Relaxed surfaces of LiNiSn (Pnma)

Miller indices refer to the conventional cell with roughly a = 8.4 Å, b = 4.2 Å, c = 5.8 Å. A slab's termination, or an adsorbate's site, needn't be the most stable one. Unless it was free, the lattice is the bulk crystal's, which may come from another functional.

A (101) slab (8 Li, 8 Ni and 8 Sn atoms), relaxed in RPBE with the first 14 atoms held:
24
Lattice="4.2523 0 0 0 10.386 0 0 0 23.0289" pbc="T T F"
Li 1.063 5.545 6.063
Sn 1.063 2.411 6.302
Li 3.189 10.043 6.508
Ni 3.189 6.95 7.336
Sn 1.063 8.339 7.444
Ni 3.189 2.042 7.715
Ni 1.063 0.46 8.003
Sn 3.189 4.535 8.14
Ni 1.063 5.987 8.567
Li 1.063 2.812 9.243
Sn 3.189 0.262 9.502
Li 3.189 7.121 9.835
Li 1.063 8.977 10.693
Sn 1.063 5.45 11.027
Li 3.189 2.912 11.208
Ni 3.189 10.103 11.983
Sn 1.063 1.165 12.383
Ni 3.189 5.233 12.526
Ni 1.063 3.657 12.79
Sn 3.189 7.742 13.088
Ni 1.063 9.135 13.198
Li 1.063 6.031 14.021
Sn 3.189 3.246 14.188
Li 3.189 0.145 14.483

A (101) slab with H added as an adsorbate (1 H, 16 Li, 16 Ni and 16 Sn atoms), relaxed in RPBE with the first 28 atoms held:
49
Lattice="8.5046 0 0 0 10.386 0 0 0 23.0289" pbc="T T F"
Li 1.063 5.545 6.063
Li 5.315 5.545 6.063
Sn 1.063 2.411 6.302
Sn 5.315 2.411 6.302
Li 3.189 10.043 6.508
Li 7.442 10.043 6.508
Ni 3.189 6.95 7.336
Ni 7.442 6.95 7.336
Sn 1.063 8.339 7.444
Sn 5.315 8.339 7.444
Ni 3.189 2.042 7.715
Ni 7.442 2.042 7.715
Ni 1.063 0.46 8.003
Ni 5.315 0.46 8.003
Sn 3.189 4.535 8.14
Sn 7.442 4.535 8.14
Ni 1.063 5.987 8.567
Ni 5.315 5.987 8.567
Li 1.063 2.812 9.243
Li 5.315 2.812 9.243
Sn 3.189 0.262 9.502
Sn 7.442 0.262 9.502
Li 3.189 7.121 9.835
Li 7.442 7.121 9.835
Li 1.063 8.977 10.693
Li 5.315 8.977 10.693
Sn 1.063 5.45 11.027
Sn 5.315 5.45 11.027
Li 3.208 2.922 11.204
Li 7.423 2.922 11.204
Ni 3.211 10.124 11.971
Ni 7.42 10.124 11.971
Sn 1.063 1.16 12.272
Sn 5.315 1.168 12.462
Ni 3.183 5.25 12.517
Ni 7.447 5.25 12.517
Ni 1.063 3.638 12.785
Ni 5.315 3.673 12.81
Sn 3.146 7.763 13.027
Sn 7.484 7.763 13.027
Ni 5.315 9.108 13.174
Ni 1.063 9.234 13.398
Li 1.063 6.024 14.031
Li 5.315 6.094 13.987
Sn 3.186 3.279 14.192
Sn 7.444 3.279 14.192
Li 2.896 0.126 14.565
Li 7.735 0.126 14.565
H 1.063 9.76 14.884

A (101) slab with H added as an adsorbate (1 H, 16 Li, 16 Ni and 16 Sn atoms), relaxed in RPBE with the first 28 atoms held:
49
Lattice="8.5046 0 0 0 10.386 0 0 0 23.0289" pbc="T T F"
Li 1.063 5.545 6.063
Li 5.315 5.545 6.063
Sn 1.063 2.411 6.302
Sn 5.315 2.411 6.302
Li 3.189 10.043 6.508
Li 7.442 10.043 6.508
Ni 3.189 6.95 7.336
Ni 7.442 6.95 7.336
Sn 1.063 8.339 7.444
Sn 5.315 8.339 7.444
Ni 3.189 2.042 7.715
Ni 7.442 2.042 7.715
Ni 1.063 0.46 8.003
Ni 5.315 0.46 8.003
Sn 3.189 4.535 8.14
Sn 7.442 4.535 8.14
Ni 1.063 5.987 8.567
Ni 5.315 5.987 8.567
Li 1.063 2.812 9.243
Li 5.315 2.812 9.243
Sn 3.189 0.262 9.502
Sn 7.442 0.262 9.502
Li 3.189 7.121 9.835
Li 7.442 7.121 9.835
Li 1.063 8.977 10.693
Li 5.315 8.977 10.693
Sn 1.063 5.45 11.027
Sn 5.315 5.45 11.027
Li 3.137 2.948 11.222
Li 7.44 2.951 11.211
Ni 3.153 10.131 11.97
Ni 7.428 10.152 11.997
Sn 5.264 1.171 12.317
Sn 1.052 1.207 12.439
Ni 3.185 5.269 12.507
Ni 7.43 5.185 12.677
Ni 5.3 3.655 12.776
Ni 0.995 3.715 12.914
Sn 3.202 7.781 13.037
Sn 7.42 7.75 13.044
Ni 1.048 9.141 13.178
Ni 5.314 9.157 13.178
H 0.04 4.754 13.809
Li 5.273 6.059 14.017
Li 1.133 6.228 14.007
Sn 7.279 2.899 14.231
Sn 3.198 3.31 14.194
Li 3.191 0.132 14.468
Li 7.452 10.319 14.559
